Relaxed point defects in Si3W5 (P4/nmm)

Each is one defect in a periodic cell, named by the atoms that it adds and removes. Nearby atoms may have rearranged, and its site needn't be the most stable one. Unless it was free, the lattice is the bulk crystal's, which may come from another functional.

Cu in place of one W atom (CuSi48W79), relaxed in LDA:
128
Lattice="6.2866 6.2866 0 -6.2866 6.2866 0 0 0 22.8657" pbc="T T T"
Si 0.786 0.786 0.697
Si -2.357 3.929 0.697
Si 0.786 3.928 0.697
Si 3.929 3.929 0.697
Si -2.358 7.072 0.697
Si 0.786 7.072 0.697
Si 3.93 7.072 0.697
Si 0.786 10.216 0.697
W -0.786 2.358 1.943
W 2.358 2.358 1.943
W -3.929 5.5 1.943
W -0.786 5.501 1.945
W 2.358 5.501 1.945
W 5.5 5.5 1.943
W -0.786 8.644 1.945
W 2.358 8.644 1.945
W 0.786 0.786 3.61
W -2.357 3.929 3.61
W 0.786 3.928 3.612
W 3.929 3.929 3.61
W -2.359 7.072 3.612
W 0.786 7.072 3.615
W 3.93 7.072 3.612
W 0.786 10.217 3.612
Si -0.784 2.356 4.859
Si 2.356 2.356 4.859
Si -3.931 5.503 4.859
Si -0.788 5.499 4.853
Si 2.359 5.499 4.853
Si 5.503 5.503 4.859
Si -0.788 8.646 4.853
Si 2.359 8.646 4.853
Si 0.786 0.786 6.246
Si -2.357 3.929 6.239
Si 0.786 3.928 6.241
Si 3.929 3.929 6.239
Si -2.358 7.072 6.241
Si 0.786 7.072 6.239
Si 3.93 7.072 6.241
Si 0.786 10.216 6.241
W -0.794 2.365 7.501
W 2.365 2.365 7.501
W -3.921 5.493 7.501
W -0.788 5.499 7.515
W 2.359 5.499 7.515
W 5.493 5.493 7.501
W -0.788 8.646 7.515
W 2.359 8.646 7.515
W -2.357 3.929 9.11
W 0.786 3.886 9.1
W 3.929 3.929 9.11
W -2.4 7.072 9.1
W 0.786 7.072 9.095
W 3.972 7.072 9.1
W 0.786 10.258 9.1
Cu 0.786 0.786 9.151
W -0.792 2.363 10.667
W 2.363 2.363 10.667
W -3.923 5.495 10.667
W -0.785 5.502 10.66
W 2.356 5.502 10.66
W 5.495 5.495 10.667
W -0.785 8.643 10.66
W 2.356 8.643 10.66
W 0.786 0.786 12.176
W -2.357 3.929 12.201
W 0.786 3.926 12.192
W 3.929 3.929 12.201
W -2.36 7.072 12.192
W 0.786 7.072 12.189
W 3.932 7.072 12.192
W 0.786 10.219 12.192
W -0.786 5.501 13.747
W 2.358 5.501 13.747
W -0.786 8.644 13.747
W 2.358 8.644 13.747
W -0.785 2.356 13.752
W 2.356 2.356 13.752
W -3.93 5.502 13.752
W 5.502 5.502 13.752
W 0.786 0.786 15.344
W -2.357 3.929 15.353
W 0.786 3.93 15.356
W 3.929 3.929 15.353
W -2.357 7.072 15.356
W 0.786 7.072 15.351
W 3.928 7.072 15.356
W 0.786 10.215 15.356
Si -0.788 2.359 16.626
Si 2.359 2.359 16.626
Si -3.927 5.499 16.626
Si -0.786 5.501 16.627
Si 2.357 5.501 16.627
Si 5.499 5.499 16.626
Si -0.786 8.644 16.627
Si 2.357 8.644 16.627
Si 0.786 0.786 18.019
Si -2.357 3.929 18.018
Si 0.786 3.929 18.017
Si 3.929 3.929 18.018
Si -2.358 7.072 18.017
Si 0.786 7.072 18.019
Si 3.929 7.072 18.017
Si 0.786 10.216 18.017
W -0.786 2.358 19.253
W 2.358 2.358 19.253
W -3.929 5.501 19.253
W -0.786 5.501 19.254
W 2.357 5.501 19.254
W 5.501 5.501 19.253
W -0.786 8.644 19.254
W 2.357 8.644 19.254
W 0.786 0.786 20.928
W -2.357 3.929 20.93
W 0.786 3.929 20.93
W 3.929 3.929 20.93
W -2.357 7.072 20.93
W 0.786 7.072 20.931
W 3.929 7.072 20.93
W 0.786 10.216 20.93
Si -0.786 2.357 22.175
Si 2.357 2.357 22.175
Si -3.929 5.501 22.175
Si -0.786 5.501 22.174
Si 2.358 5.501 22.174
Si 5.501 5.501 22.175
Si -0.786 8.644 22.174
Si 2.358 8.644 22.174

Cu in place of one Si atom (CuSi47W80), relaxed in LDA:
128
Lattice="6.2866 6.2866 0 -6.2866 6.2866 0 0 0 22.8657" pbc="T T T"
Si 0.788 0.787 0.692
Si -2.355 3.93 0.692
Si 0.788 3.933 0.694
Si 3.931 3.93 0.692
Si -2.353 7.074 0.694
Si 0.788 7.074 0.695
Si 3.929 7.074 0.694
Si 0.788 10.214 0.694
W -0.79 2.365 1.945
W 2.366 2.365 1.945
W -3.92 5.496 1.945
W -0.783 5.503 1.944
W 2.359 5.502 1.944
W 5.497 5.496 1.945
W -0.783 8.645 1.944
W 2.36 8.645 1.944
W 0.788 0.787 3.512
W -2.355 3.93 3.607
W 0.788 3.931 3.605
W 3.932 3.931 3.607
W -2.355 7.074 3.605
W 0.788 7.074 3.607
W 3.931 7.074 3.605
W 0.788 10.216 3.605
Si -0.789 5.497 4.85
Si 2.365 8.65 4.85
Si -0.729 2.305 4.883
Si 2.306 2.305 4.884
Si 2.365 5.497 4.85
Si -3.981 5.556 4.883
Si 5.557 5.556 4.883
Si -0.789 8.651 4.85
Cu 0.787 0.787 6.215
Si -2.356 3.93 6.221
Si 0.788 3.903 6.243
Si 3.931 3.93 6.221
Si -2.383 7.073 6.243
Si 0.788 7.073 6.224
Si 3.958 7.073 6.243
Si 0.787 10.244 6.243
W -0.815 2.389 7.539
W 2.389 2.389 7.539
W -3.897 5.471 7.539
W -0.778 5.508 7.508
W 2.353 5.508 7.509
W 5.472 5.472 7.539
W -0.778 8.639 7.509
W 2.353 8.639 7.509
W 0.788 0.787 9.042
W -2.356 3.93 9.109
W 0.788 3.934 9.106
W 3.931 3.93 9.108
W -2.352 7.074 9.106
W 0.788 7.074 9.105
W 3.927 7.074 9.106
W 0.788 10.213 9.106
W -0.781 2.356 10.665
W 2.357 2.356 10.665
W -3.93 5.504 10.665
W -0.784 5.502 10.668
W 2.359 5.502 10.668
W 5.505 5.504 10.665
W -0.784 8.645 10.668
W 2.359 8.645 10.668
W 0.788 0.787 12.186
W -2.356 3.93 12.2
W 0.788 3.929 12.197
W 3.931 3.93 12.2
W -2.357 7.073 12.197
W 0.788 7.074 12.2
W 3.933 7.074 12.197
W 0.788 10.219 12.197
W -0.784 2.359 13.755
W 2.359 2.359 13.755
W -3.927 5.502 13.755
W -0.784 5.502 13.753
W 2.359 5.502 13.753
W 5.503 5.502 13.755
W -0.784 8.645 13.753
W 2.359 8.645 13.753
W 0.788 0.787 15.354
W -2.355 3.93 15.355
W 0.788 3.932 15.359
W 3.931 3.93 15.355
W -2.354 7.074 15.359
W 0.788 7.074 15.358
W 3.93 7.074 15.359
W 0.788 10.215 15.359
Si -0.783 2.358 16.63
Si 2.359 2.358 16.63
Si -3.928 5.502 16.63
Si -0.784 5.502 16.631
Si 2.359 5.502 16.631
Si 5.503 5.502 16.63
Si -0.784 8.645 16.631
Si 2.359 8.645 16.631
Si 0.788 0.787 18.022
Si -2.356 3.93 18.021
Si 0.787 3.93 18.02
Si 3.931 3.93 18.021
Si -2.356 7.073 18.021
Si 0.788 7.073 18.021
Si 3.931 7.073 18.02
Si 0.788 10.216 18.02
W -0.784 2.359 19.254
W 2.359 2.359 19.254
W -3.927 5.501 19.254
W -0.784 5.501 19.254
W 2.359 5.501 19.254
W 5.502 5.501 19.254
W -0.784 8.645 19.254
W 2.359 8.645 19.254
W 0.787 0.787 20.932
W -2.356 3.93 20.929
W 0.787 3.93 20.93
W 3.931 3.93 20.929
W -2.356 7.073 20.93
W 0.787 7.073 20.93
W 3.931 7.073 20.93
W 0.787 10.217 20.93
Si -0.785 2.359 22.174
Si 2.36 2.359 22.174
Si -3.927 5.501 22.174
Si -0.784 5.502 22.175
Si 2.359 5.502 22.175
Si 5.502 5.501 22.174
Si -0.784 8.645 22.175
Si 2.359 8.645 22.175
